Relaxed structures from a DFT study of the intrinsic stacking fault on (111) in a random zinc-blende Ga0.833In0.167As alloy

They can include metastable forms and reference structures, such as a clean host or a free molecule. Learned potentials proposed many of the starting structures, and made any amorphous part.

The alloy (As72Ga60In12), relaxed in r2SCAN:
144
Lattice="12.1803 -7.0323 0 0 14.0646 0 0 -2.3441 19.9205" pbc="T T T"
Ga 8.106 -2.297 0.325
Ga 10.198 -5.884 0.366
Ga 12.157 -2.376 0.408
Ga 4.062 -2.289 0.45
Ga 2.019 1.132 0.415
Ga 6.116 1.151 0.398
Ga 10.141 1.203 0.397
In 4.048 4.632 0.422
Ga 8.171 4.66 0.42
Ga 12.171 4.708 0.43
In 6.112 8.241 0.419
Ga 1.952 8.237 0.476
As 10.247 -5.923 2.824
As 7.997 -2.276 2.765
As 4.059 -2.343 2.917
As 2.066 1.143 2.892
As 6.106 1.186 2.873
As 10.149 1.335 2.853
As 0.112 4.614 2.869
As 8.109 4.718 2.9
As 1.995 8.206 2.931
As 0.007 11.758 2.893
As 4.075 4.639 3.028
As 5.965 8.128 3.015
In 8.125 -4.689 3.736
Ga 2.041 -1.177 3.716
Ga 6.053 -1.137 3.719
In 10.152 -1.139 3.677
Ga 0.038 2.291 3.698
Ga 4.081 2.292 3.725
Ga 8.104 2.387 3.723
Ga 10.157 5.848 3.723
Ga 2.066 5.861 3.723
Ga 0.008 9.443 3.698
Ga 6.079 5.814 3.786
Ga 4.006 9.385 3.764
As 0.005 9.524 6.15
As 12.066 -4.752 6.165
As 2.044 -1.157 6.186
As 6.092 -1.196 6.197
As 4.173 2.233 6.169
As 8.142 2.334 6.204
As 6.102 5.828 6.242
As 2.127 5.918 6.163
As 10.122 5.873 6.2
As 4.052 9.4 6.235
As 8.085 -4.692 6.337
As 10.039 -1.223 6.277
Ga 12.173 -7.07 6.997
Ga 4.085 -0.052 7.029
Ga 6.111 3.477 7.022
Ga 10.149 3.545 6.994
Ga 8.1 7.024 7.025
Ga 4.107 7.059 7.041
Ga 2.04 10.592 7.037
Ga 6.068 -3.503 7.064
Ga 10.105 -3.536 7.062
Ga 8.068 0.003 7.057
In 12.169 0.053 7.082
In 2.049 3.469 7.055
As 6.081 -3.483 9.531
As 10.147 -3.383 9.496
As 0.092 -0.073 9.46
As 4.071 -0.033 9.5
As 8.096 0.031 9.527
As 5.969 3.426 9.478
As 10.259 3.467 9.452
As 4.052 7.03 9.519
As 8.016 7.081 9.457
As 2.068 10.543 9.512
As 2.011 3.494 9.675
As 0.027 7.058 9.69
Ga 6.057 8.243 10.336
Ga 0.052 11.685 10.335
In 10.166 -5.839 10.377
Ga 4.065 -2.339 10.355
Ga 8.104 -2.301 10.354
Ga 12.16 -2.33 10.374
Ga 2.059 1.105 10.351
Ga 6.054 1.139 10.36
Ga 10.133 1.182 10.351
In 8.105 4.646 10.366
Ga 4.057 4.692 10.371
Ga 2.073 8.235 10.376
As 12.041 -2.418 12.805
As 4.093 -2.336 12.837
As 8.11 -2.329 12.846
As 2.03 0.986 12.818
As 6.057 1.176 12.846
As 10.005 1.267 12.812
As 12.173 4.658 12.827
As 4.187 4.756 12.843
As 2.153 8.285 12.84
As 6.167 8.251 12.822
As 10.151 -5.884 12.996
As 8.143 4.718 12.983
Ga 4.162 7.101 13.626
Ga 12.171 -7.099 13.715
Ga 6.101 -3.493 13.671
Ga 10.086 -3.538 13.74
Ga 4.079 -0.033 13.7
Ga 8.077 0.009 13.673
In 12.148 0.034 13.674
In 2.032 3.463 13.655
Ga 6.141 3.501 13.704
Ga 10.158 3.537 13.715
Ga 2.063 10.611 13.662
Ga 8.117 7.046 13.759
As 4.177 7.113 16.074
As 2.043 10.702 16.133
As 12.147 -7.054 16.189
As 6.096 -3.472 16.158
As 10.101 -3.536 16.22
As 4.073 0.024 16.19
As 8.134 -0.017 16.155
As 6.213 3.429 16.17
As 10.204 3.497 16.188
As 8.123 7.027 16.236
As 12.077 -0.076 16.29
As 1.883 3.426 16.265
Ga 10.143 -5.869 17.031
Ga 4.082 -2.303 17.014
Ga 8.11 -2.328 17.006
Ga 1.992 1.098 17.016
Ga 6.137 1.124 16.997
Ga 10.113 1.175 17.039
In 4.058 4.67 16.975
Ga 8.182 4.661 16.998
In 2.036 8.25 17.04
Ga 6.124 8.268 16.985
Ga 0.007 11.736 17.017
Ga 12.097 -2.394 17.095
As 6.068 -5.715 19.435
As 10.126 -5.871 19.508
As 4.063 -2.319 19.499
As 8.139 -2.314 19.472
As 1.913 1.071 19.462
As 6.209 1.111 19.457
As 10.177 1.176 19.504
As 8.225 4.618 19.46
As 0.026 11.695 19.481
As 12.143 -2.361 19.561
As 3.927 4.758 19.555
As 2.034 8.236 19.652

The alloy (As72Ga60In12), relaxed in r2SCAN:
144
Lattice="12.1803 -7.0323 0 0 14.0646 0 2.03 1.172 19.9222" pbc="T T T"
Ga 8.103 -2.302 0.321
Ga 12.155 -2.374 0.406
Ga 2.018 1.131 0.414
Ga 6.12 1.148 0.394
Ga 10.142 1.202 0.399
In 4.047 4.631 0.415
Ga 8.171 4.664 0.421
Ga 12.174 4.714 0.431
In 6.115 8.244 0.427
Ga 10.2 8.182 0.362
Ga 4.065 -2.294 0.454
Ga 1.949 8.24 0.478
As 7.988 -2.287 2.761
As 10.244 8.137 2.821
As 12.291 -2.42 2.865
As 2.063 1.139 2.89
As 6.105 1.181 2.869
As 10.148 1.331 2.854
As 8.108 4.716 2.901
As 12.188 4.725 2.894
As 1.993 8.206 2.932
As 4.059 11.715 2.924
As 4.075 4.636 3.021
As 5.967 8.129 3.023
Ga 12.214 -4.744 3.688
Ga 6.052 -1.139 3.725
In 10.143 -1.148 3.662
Ga 4.08 2.288 3.717
Ga 8.103 2.385 3.717
Ga 12.187 2.411 3.7
Ga 10.158 5.845 3.727
Ga 2.069 5.86 3.716
In 8.129 9.373 3.749
Ga 2.042 12.885 3.719
Ga 6.077 5.813 3.786
Ga 4.005 9.381 3.775
As 12.063 -4.75 6.151
As 6.092 -1.189 6.207
As 4.172 2.239 6.161
As 8.143 2.337 6.196
As 12.188 2.495 6.153
As 6.106 5.834 6.242
As 2.133 5.927 6.153
As 10.128 5.871 6.206
As 4.056 9.4 6.249
As 2.048 12.908 6.19
As 10.025 -1.228 6.26
As 8.098 9.377 6.353
Ga 4.082 -0.041 7.036
In 12.155 0.041 7.043
In 2.039 3.475 7.027
Ga 6.112 3.48 7.009
Ga 10.147 3.538 6.999
Ga 8.106 7.024 7.031
Ga 12.18 7.002 6.993
Ga 10.121 -3.529 7.077
Ga 8.072 0.011 7.059
Ga 4.111 7.056 7.057
Ga 2.042 10.594 7.052
Ga 6.074 10.564 7.071
As 10.172 -3.374 9.518
As 4.064 -0.018 9.51
As 8.108 0.04 9.529
As 5.964 3.424 9.46
As 10.249 3.45 9.459
As 4.047 7.013 9.54
As 12.282 6.973 9.453
As 8.02 7.074 9.463
As 2.062 10.539 9.53
As 6.089 10.582 9.537
As 12.183 -0.005 9.643
As 1.986 3.496 9.641
Ga 8.124 -2.291 10.343
Ga 12.21 4.67 10.311
Ga 2.025 8.2 10.33
Ga 6.06 8.238 10.341
Ga 4.071 11.736 10.347
Ga 12.181 -2.321 10.437
Ga 2.054 1.139 10.367
Ga 6.064 1.145 10.353
Ga 10.156 1.164 10.382
Ga 4.03 4.648 10.353
In 8.093 4.634 10.365
In 10.173 8.227 10.373
As 8.192 -2.296 12.827
As 2.023 1.13 12.848
As 6.118 1.18 12.838
As 4.073 4.524 12.821
As 12.043 4.771 12.783
As 1.917 8.147 12.773
As 6.208 8.268 12.822
As 4.163 11.793 12.818
As 12.174 -2.364 12.905
As 10.13 1.194 12.866
As 8.094 4.687 12.982
As 10.175 8.232 12.99
Ga 6.178 10.612 13.605
Ga 10.156 -3.496 13.744
Ga 4.094 0.05 13.662
Ga 8.124 0.023 13.682
Ga 12.129 -0.021 13.696
Ga 2.015 3.463 13.68
Ga 6.095 3.474 13.735
Ga 10.133 3.522 13.708
In 4.063 6.993 13.67
Ga 8.165 7.037 13.728
Ga 12.186 7.038 13.715
In 1.994 10.581 13.681
As 4.074 0.15 16.133
As 6.205 10.633 16.057
As 10.161 -3.514 16.224
As 8.125 0.048 16.166
As 12.139 -0.023 16.19
As 1.99 3.5 16.164
As 6.093 3.534 16.216
As 10.179 3.499 16.181
As 8.24 6.962 16.191
As 12.231 7.007 16.189
As 3.916 6.947 16.276
As 1.928 10.473 16.295
Ga 8.155 -2.281 16.975
Ga 12.177 -2.347 17.024
Ga 2.035 1.192 17.002
Ga 6.109 1.207 17.028
Ga 10.152 1.181 17.003
Ga 4.011 4.614 17.017
Ga 8.168 4.644 16.997
In 6.085 8.202 16.988
Ga 10.216 8.187 17
In 4.069 11.765 17.042
Ga 12.151 4.694 17.057
Ga 1.944 8.154 17.092
As 8.096 -2.203 19.428
As 12.157 -2.353 19.503
As 2.057 1.151 19.472
As 6.094 1.193 19.509
As 10.175 1.197 19.471
As 3.939 4.587 19.463
As 8.242 4.628 19.458
As 12.212 4.696 19.516
As 10.257 8.139 19.462
As 1.992 8.189 19.559
As 5.957 8.279 19.566
As 4.066 11.754 19.654

The alloy (As72Ga60In12), relaxed in r2SCAN:
144
Lattice="12.1803 -7.0323 0 0 14.0646 0 -2.03 1.172 19.9213" pbc="T T T"
Ga 8.102 -2.298 0.329
Ga 10.196 -5.884 0.363
Ga 4.069 -2.29 0.447
Ga 2.017 1.133 0.411
Ga 6.123 1.154 0.395
Ga 10.14 1.204 0.403
In 4.044 4.636 0.419
Ga -0.028 4.652 0.404
Ga 8.17 4.665 0.42
In 6.105 8.246 0.427
Ga -0.012 11.744 0.434
Ga 1.95 8.233 0.474
As 7.997 -2.279 2.768
As 10.249 8.135 2.822
As 2.065 1.139 2.888
As 6.113 1.183 2.87
As 10.151 1.332 2.859
As 0.113 4.609 2.864
As 8.113 4.716 2.902
As 1.997 8.203 2.929
As 4.063 11.716 2.915
As 0.009 11.755 2.899
As 4.077 4.636 3.024
As 5.968 8.127 3.021
In 8.131 -4.69 3.738
Ga 2.044 -1.18 3.715
Ga 6.052 -1.139 3.719
In 10.155 -1.144 3.677
Ga 0.036 2.288 3.693
Ga 4.084 2.286 3.713
Ga 8.107 2.388 3.729
Ga 10.16 5.845 3.732
Ga 2.068 5.859 3.715
Ga 0.01 9.439 3.705
Ga 6.08 5.811 3.784
Ga 4.007 9.382 3.766
As 2.045 -1.157 6.187
As 6.083 -1.194 6.196
As 4.172 2.232 6.155
As -0.121 2.286 6.158
As 8.141 2.34 6.212
As 6.103 5.831 6.239
As 2.128 5.926 6.151
As 10.124 5.877 6.211
As 4.053 9.399 6.237
As 0.004 9.524 6.161
As 10.038 -1.216 6.278
As 8.092 9.384 6.34
Ga 4.079 -0.045 7.035
Ga 8.059 0.002 7.047
In 2.047 3.473 7.02
Ga 6.102 3.478 7.018
Ga 10.151 3.549 7.015
Ga 8.098 7.034 7.021
Ga 4.108 7.056 7.041
Ga 2.044 10.59 7.042
Ga 0 14.037 6.999
Ga 6.069 -3.504 7.064
Ga 10.111 -3.524 7.075
In -0.007 7.079 7.088
As 8.011 7.09 9.449
As 6.085 -3.491 9.532
As 10.16 -3.375 9.516
As 0.113 -0.056 9.461
As 4.067 -0.025 9.51
As 8.086 0.02 9.511
As 5.95 3.422 9.472
As 10.267 3.463 9.479
As 4.053 7.017 9.522
As 2.081 10.534 9.515
As 2.013 3.497 9.631
As 0.041 7.034 9.698
Ga 10.132 1.145 10.319
In 8.083 4.65 10.331
Ga 6.046 8.236 10.347
Ga 0.078 11.704 10.325
In 10.169 -5.842 10.361
Ga 4.078 -2.335 10.352
Ga 8.103 -2.307 10.357
Ga 2.07 1.146 10.368
Ga 6.058 1.14 10.361
Ga 0.011 4.679 10.412
Ga 4.032 4.681 10.376
Ga 2.081 8.223 10.386
As 4.13 -2.298 12.829
As 10.003 1.113 12.763
As 6.07 1.185 12.849
As 6.113 8.235 12.84
As 0.108 11.789 12.806
As 8.118 -2.361 12.851
As 2.062 1.163 12.85
As -0.007 4.512 12.86
As 4.043 4.695 12.86
As 7.986 4.769 12.934
As 2.157 8.274 12.853
As 10.144 8.169 12.975
Ga 2.12 10.618 13.619
Ga 10.115 -3.554 13.721
Ga 6.102 -3.511 13.689
Ga 0.046 0.036 13.697
Ga 4.071 0.018 13.685
Ga 8.054 -0.034 13.695
Ga 2.055 3.481 13.7
Ga 6.042 3.512 13.709
In 10.139 3.533 13.71
In -0.014 6.999 13.654
Ga 4.131 7.033 13.678
Ga 8.09 7.066 13.738
As 2.141 10.636 16.067
As 6.104 -3.525 16.185
As 10.102 -3.517 16.192
As 4.067 0.042 16.167
As 8.074 -0.027 16.19
As 0.019 0.145 16.16
As 2.041 3.54 16.192
As 6.094 3.488 16.18
As 4.195 6.954 16.15
As 8.149 7.023 16.205
As 10.052 3.437 16.318
As -0.148 6.955 16.265
Ga 10.149 -5.836 17.005
Ga 4.104 -2.289 16.964
Ga 8.1 -2.347 17.03
Ga 2.056 1.214 17.027
Ga 6.087 1.176 17.008
Ga -0.042 4.623 17.008
Ga 4.102 4.649 16.998
Ga 8.076 4.693 17.042
In 2.036 8.191 16.962
Ga 6.143 8.193 17.008
Ga 10.06 1.115 17.1
In 0.011 11.761 17.066
As 4.041 -2.203 19.421
As 8.087 -2.355 19.507
As 2.037 1.2 19.508
As 6.114 1.198 19.474
As -0.118 4.588 19.457
As 4.177 4.635 19.458
As 8.146 4.695 19.507
As 6.185 8.143 19.467
As 10.173 8.181 19.474
As 1.897 8.277 19.546
As 10.108 1.151 19.565
As 0.004 11.753 19.67

The alloy (As72Ga60In12), relaxed in r2SCAN:
144
Lattice="12.1803 -7.0323 0 0 14.0646 0 2.03 1.172 19.9229" pbc="T T T"
Ga 12.163 -2.367 0.392
Ga 8.097 -2.303 0.359
Ga 2.019 1.134 0.415
Ga 6.117 1.146 0.407
Ga 10.155 1.206 0.393
In 4.057 4.627 0.43
Ga 8.179 4.664 0.414
Ga 12.18 4.719 0.443
In 6.103 8.239 0.411
Ga 10.196 8.18 0.375
Ga 4.059 11.769 0.438
Ga 1.963 8.245 0.485
As 7.991 -2.284 2.793
As 10.157 1.332 2.849
As 10.245 8.136 2.833
As 12.295 -2.414 2.855
As 2.065 1.144 2.891
As 6.105 1.181 2.881
As 8.116 4.715 2.896
As 12.193 4.727 2.904
As 2.002 8.21 2.936
As 4.057 11.717 2.91
As 4.079 4.637 3.034
As 5.965 8.127 3.01
Ga 12.216 -4.736 3.688
Ga 6.043 -1.141 3.732
In 10.154 -1.142 3.673
Ga 4.079 2.289 3.728
Ga 8.11 2.384 3.717
Ga 12.192 2.409 3.703
Ga 10.159 5.844 3.736
Ga 2.068 5.863 3.718
Ga 2.046 12.89 3.716
Ga 6.086 5.814 3.781
Ga 4.011 9.386 3.771
In 8.123 9.366 3.754
As 12.06 -4.742 6.152
As 6.078 -1.198 6.213
As 4.167 2.234 6.173
As 8.145 2.332 6.197
As 12.185 2.489 6.156
As 6.109 5.828 6.235
As 2.125 5.926 6.156
As 10.122 5.871 6.217
As 4.052 9.4 6.241
As 2.046 12.913 6.184
As 10.031 -1.224 6.271
As 8.083 9.372 6.358
Ga 4.076 -0.045 7.05
In 2.039 3.478 7.041
Ga 6.114 3.475 7.007
Ga 10.15 3.538 7.007
Ga 8.098 7.023 7.045
Ga 12.179 7.009 6.987
Ga 4.115 7.053 7.035
Ga 2.04 10.598 7.035
Ga 10.107 -3.531 7.072
Ga 8.063 0.002 7.051
In 12.16 0.045 7.079
Ga 6.062 10.557 7.087
As 12.292 6.985 9.445
As 10.155 -3.38 9.51
As 4.06 -0.022 9.528
As 8.094 0.024 9.518
As 5.976 3.425 9.457
As 10.264 3.45 9.47
As 4.06 7.018 9.512
As 8.013 7.078 9.48
As 2.066 10.55 9.506
As 6.071 10.571 9.56
As 12.2 0.008 9.687
As 2.003 3.514 9.659
Ga 8.1 -2.306 10.346
Ga 6.062 1.144 10.345
Ga 4.056 4.675 10.346
Ga 12.231 4.682 10.303
Ga 2.067 8.225 10.314
Ga 12.166 -2.331 10.413
Ga 10.132 1.15 10.361
Ga 2.058 1.156 10.37
In 8.107 4.633 10.358
Ga 6.045 8.228 10.373
In 10.177 8.222 10.362
Ga 4.055 11.731 10.372
As 2.14 8.268 12.739
As 8.09 -2.356 12.821
As 10.033 1.115 12.817
As 2.029 1.194 12.839
As 6.084 1.162 12.816
As 4.193 4.611 12.8
As 12.172 4.832 12.764
As 4.055 11.754 12.846
As 12.06 -2.408 12.852
As 6.119 8.188 12.861
As 8.159 4.662 12.966
As 10.143 8.201 12.97
Ga 6.095 -1.156 13.633
Ga 4.093 9.404 13.617
Ga 2.018 12.937 13.649
Ga 12.177 -4.706 13.718
Ga 10.089 -1.194 13.68
Ga 4.079 2.306 13.655
Ga 8.082 2.312 13.709
In 12.169 2.38 13.67
In 2.052 5.835 13.677
Ga 6.129 5.828 13.695
Ga 10.161 5.872 13.72
Ga 8.126 9.396 13.684
As 6.19 -1.104 16.104
As 4.061 2.3 16.144
As 3.917 9.326 16.063
As 1.901 12.966 16.119
As 12.21 -4.657 16.194
As 10.197 -1.139 16.166
As 8.137 2.314 16.184
As 6.09 5.698 16.161
As 10.145 5.859 16.187
As 8.23 9.457 16.155
As 12.166 2.362 16.297
As 2.024 5.849 16.301
Ga 8.171 -2.275 16.967
Ga 12.172 -2.342 17.049
Ga 2.029 1.187 16.996
Ga 6.106 1.188 17.011
Ga 10.149 1.175 17.032
Ga 4.039 4.612 17.004
Ga 8.157 4.637 16.987
Ga 12.155 4.717 17.042
In 6.075 8.189 16.955
Ga 10.205 8.206 16.984
In 4.043 11.754 17.009
Ga 1.992 8.19 17.071
As 8.101 -2.198 19.431
As 12.143 -2.352 19.533
As 2.055 1.152 19.478
As 6.091 1.195 19.505
As 10.174 1.191 19.504
As 3.953 4.588 19.462
As 8.248 4.623 19.461
As 12.23 4.704 19.513
As 10.254 8.141 19.459
As 5.948 8.264 19.547
As 2.018 8.205 19.552
As 4.056 11.75 19.636

The alloy (As72Ga60In12), relaxed in r2SCAN:
144
Lattice="12.1803 -7.0323 0 0 14.0646 0 -2.03 1.172 19.9188" pbc="T T T"
Ga 8.101 -2.302 0.342
Ga 10.194 -5.881 0.374
Ga 4.067 -2.292 0.448
Ga 2.013 1.136 0.41
Ga 6.125 1.138 0.415
Ga 10.147 1.202 0.388
In 4.049 4.622 0.422
Ga -0.033 4.665 0.407
Ga 8.189 4.656 0.42
In 6.112 8.245 0.431
Ga -0.014 11.748 0.439
Ga 1.95 8.236 0.478
As 7.995 -2.28 2.781
As 10.154 1.334 2.845
As 10.245 8.139 2.833
As 2.063 1.143 2.888
As 6.108 1.179 2.886
As 0.109 4.618 2.865
As 8.119 4.715 2.901
As 1.992 8.205 2.933
As 4.06 11.717 2.916
As 0.005 11.757 2.903
As 4.074 4.634 3.03
As 5.967 8.129 3.025
Ga 2.043 -1.177 3.714
Ga 6.048 -1.144 3.731
In 10.152 -1.137 3.68
Ga 0.036 2.295 3.691
Ga 4.079 2.287 3.727
Ga 8.112 2.385 3.721
Ga 10.159 5.847 3.74
Ga 2.066 5.861 3.72
Ga 0.008 9.44 3.706
In 8.127 -4.691 3.753
Ga 6.082 5.81 3.779
Ga 4.004 9.383 3.769
As 2.048 -1.155 6.186
As 6.084 -1.199 6.208
As 4.17 2.234 6.171
As -0.115 2.292 6.155
As 8.153 2.332 6.201
As 6.111 5.826 6.234
As 2.128 5.925 6.158
As 10.128 5.872 6.219
As 4.052 9.399 6.24
As 0.008 9.521 6.161
As 10.042 -1.216 6.279
As 8.09 9.374 6.355
Ga 4.08 -0.046 7.046
Ga 8.063 0 7.049
In 2.044 3.479 7.045
Ga 6.118 3.471 7.005
Ga 10.155 3.54 7.016
Ga 8.1 7.022 7.037
Ga 4.115 7.054 7.035
Ga 2.04 10.596 7.044
Ga 0.002 14.043 6.989
Ga 10.11 -3.525 7.07
In -0.007 7.082 7.1
Ga 6.065 10.557 7.076
As 0.107 -0.039 9.446
As 6.069 -3.493 9.545
As 10.15 -3.37 9.507
As 4.057 -0.021 9.525
As 8.083 0.019 9.512
As 5.973 3.416 9.453
As 10.263 3.454 9.481
As 4.057 7.019 9.511
As 8.01 7.075 9.469
As 2.061 10.55 9.519
As 2 3.519 9.664
As 0.029 7.051 9.713
Ga 8.092 -2.308 10.348
Ga 10.118 1.144 10.349
Ga 4.062 4.675 10.341
Ga 6.045 8.23 10.35
Ga 0.051 11.729 10.317
In 10.168 -5.834 10.35
Ga 4.058 -2.335 10.361
Ga 6.058 1.139 10.355
Ga 2.058 1.16 10.367
In 8.097 4.633 10.356
Ga -0.02 4.705 10.42
Ga 2.086 8.231 10.361
As 8.077 -2.363 12.828
As 4.072 -2.312 12.829
As 10.002 1.1 12.797
As 2.035 1.198 12.835
As 6.083 1.155 12.832
As 4.216 4.612 12.791
As 6.128 8.194 12.829
As 2.178 8.278 12.801
As -0.001 11.891 12.782
As -0.131 4.619 12.859
As 10.13 -5.85 12.956
As 8.146 4.666 12.965
Ga 2.061 -1.122 13.644
In -0.043 9.409 13.588
Ga 8.109 -4.674 13.694
Ga 6.093 -1.163 13.663
Ga 10.069 -1.203 13.685
Ga -0.008 2.311 13.708
Ga 4.083 2.314 13.658
Ga 8.075 2.321 13.719
In 2.062 5.805 13.66
Ga 6.13 5.864 13.694
Ga 10.136 5.893 13.703
Ga 4.159 9.429 13.664
As 2.131 -1.109 16.113
As 4.085 2.327 16.148
As 4.186 9.453 16.139
As 8.132 -4.657 16.176
As 10.134 -1.193 16.174
As 6.141 -1.14 16.151
As 0.011 2.296 16.179
As 8.098 2.347 16.197
As 6.065 5.874 16.168
As 10.038 5.928 16.157
As -0.15 9.317 16.184
As 2.04 5.684 16.273
Ga 10.139 -5.838 16.995
Ga 4.12 -2.28 16.955
Ga 8.119 -2.34 17.019
Ga 2.067 1.189 17.011
Ga 6.092 1.178 16.997
Ga -0.048 4.616 17
Ga 4.115 4.624 17.017
Ga 8.081 4.703 16.998
In 2.04 8.19 16.984
Ga 6.143 8.207 16.994
Ga 10.075 1.126 17.05
In -0.007 11.76 17.056
As 4.043 -2.201 19.423
As 8.087 -2.352 19.509
As 2.036 1.198 19.505
As 6.114 1.192 19.476
As 10.118 1.158 19.535
As -0.132 4.595 19.458
As 4.196 4.615 19.481
As 8.164 4.69 19.482
As 6.193 8.136 19.465
As 10.168 8.185 19.476
As 1.899 8.269 19.571
As -0.002 11.755 19.669

The alloy (As72Ga60In12), relaxed in r2SCAN:
144
Lattice="12.1803 -7.0323 0 0 14.0646 0 0 -2.3441 19.9201" pbc="T T T"
Ga 8.103 -2.296 0.342
Ga 10.192 -5.876 0.38
Ga 12.157 -2.368 0.389
Ga 2.025 1.148 0.416
Ga 6.118 1.147 0.402
Ga 10.144 1.199 0.402
In 4.048 4.619 0.435
Ga 8.174 4.656 0.416
Ga 12.169 4.714 0.443
In 6.108 8.234 0.42
Ga 4.066 -2.289 0.454
Ga 1.953 8.23 0.471
As 10.242 -5.923 2.837
As 7.995 -2.278 2.781
As 4.06 -2.345 2.92
As 2.068 1.149 2.892
As 6.107 1.183 2.879
As 10.154 1.329 2.855
As 0.115 4.616 2.852
As 8.113 4.714 2.898
As 1.994 8.202 2.928
As 0.006 11.757 2.905
As 4.075 4.633 3.038
As 5.964 8.125 3.016
In 8.12 -4.691 3.749
Ga 2.043 -1.173 3.712
Ga 6.049 -1.138 3.73
In 10.158 -1.144 3.678
Ga 0.038 2.298 3.69
Ga 4.082 2.288 3.735
Ga 8.109 2.385 3.722
Ga 10.156 5.846 3.736
Ga 2.065 5.86 3.722
Ga 0.01 9.439 3.703
Ga 6.082 5.811 3.784
Ga 4.005 9.382 3.766
As 12.066 -4.734 6.155
As 6.082 -1.192 6.209
As 2.046 -1.147 6.182
As 4.171 2.239 6.179
As 8.148 2.335 6.202
As 6.109 5.829 6.239
As 2.126 5.926 6.161
As 10.125 5.875 6.215
As 4.051 9.4 6.238
As 0.007 9.523 6.156
As 10.041 -1.218 6.276
As 8.083 -4.688 6.35
Ga -0.001 -0.018 6.985
Ga 4.077 -0.043 7.048
Ga 8.067 0.001 7.049
Ga 6.118 3.476 7.017
Ga 10.153 3.541 7.01
Ga 8.1 7.025 7.037
Ga 4.113 7.053 7.04
Ga 2.04 10.601 7.032
Ga 6.062 -3.503 7.074
Ga 10.104 -3.529 7.066
In 12.169 0.051 7.095
In 2.045 3.48 7.057
As 0.107 -0.044 9.442
As 6.07 -3.492 9.544
As 10.146 -3.386 9.502
As 4.057 -0.023 9.526
As 8.094 0.015 9.515
As 5.98 3.416 9.468
As 10.266 3.447 9.474
As 4.058 7.012 9.518
As 8.013 7.072 9.47
As 2.064 10.551 9.502
As 2.008 3.509 9.679
As 0.032 7.042 9.706
Ga 8.096 -2.312 10.349
Ga 6.065 1.131 10.35
Ga 2.083 8.237 10.341
Ga 6.047 8.232 10.346
Ga 0.052 11.722 10.302
In 10.17 -5.845 10.363
Ga 4.056 -2.336 10.356
Ga 12.155 -2.34 10.402
Ga 2.053 1.146 10.381
Ga 10.13 1.142 10.356
In 8.111 4.632 10.362
Ga 4.069 4.67 10.371
As 8.081 -2.363 12.829
As 12.034 -2.425 12.834
As 4.064 -2.311 12.824
As 6.092 1.143 12.821
As 10.024 1.106 12.808
As 4.219 4.609 12.831
As 6.129 8.203 12.822
As 2.17 8.298 12.775
As 0 11.882 12.763
As 2.021 1.177 12.854
As 10.132 -5.863 12.972
As 8.167 4.669 12.972
Ga 4.082 2.279 13.649
In 12.151 2.391 13.632
In 2.03 5.827 13.598
Ga 4.151 9.431 13.645
Ga 8.114 -4.674 13.695
Ga 12.164 -4.716 13.723
Ga 2.043 -1.154 13.668
Ga 6.086 -1.176 13.657
Ga 10.075 -1.2 13.686
Ga 8.081 2.317 13.703
Ga 6.158 5.879 13.695
Ga 10.168 5.88 13.733
As 6.109 -1.187 16.146
As 4.066 2.173 16.125
As 4.168 9.449 16.114
As 8.163 -4.648 16.175
As 2.026 -1.223 16.151
As 10.126 -1.155 16.175
As 0.001 2.329 16.199
As 8.093 2.34 16.174
As 12.046 2.426 16.242
As 1.882 5.815 16.191
As 6.203 5.943 16.163
As 10.181 5.882 16.205
Ga 10.154 -5.852 17.019
Ga 12.104 -2.375 17.046
Ga 4.088 -2.318 17.001
Ga 8.123 -2.323 16.998
Ga 2.007 1.101 16.97
Ga 6.118 1.119 16.985
Ga 10.097 1.178 17.031
In 4.06 4.65 16.967
Ga 8.171 4.685 16.986
Ga 12.176 4.722 17.042
Ga 6.143 8.276 16.977
In 2.028 8.257 17.06
As 6.072 -5.717 19.439
As 1.914 1.081 19.435
As 10.118 -5.865 19.51
As 12.143 -2.353 19.532
As 4.063 -2.318 19.499
As 8.143 -2.317 19.478
As 6.209 1.106 19.457
As 10.186 1.169 19.506
As 8.227 4.618 19.46
As 0.026 11.711 19.509
As 3.926 4.737 19.557
As 2.032 8.237 19.673
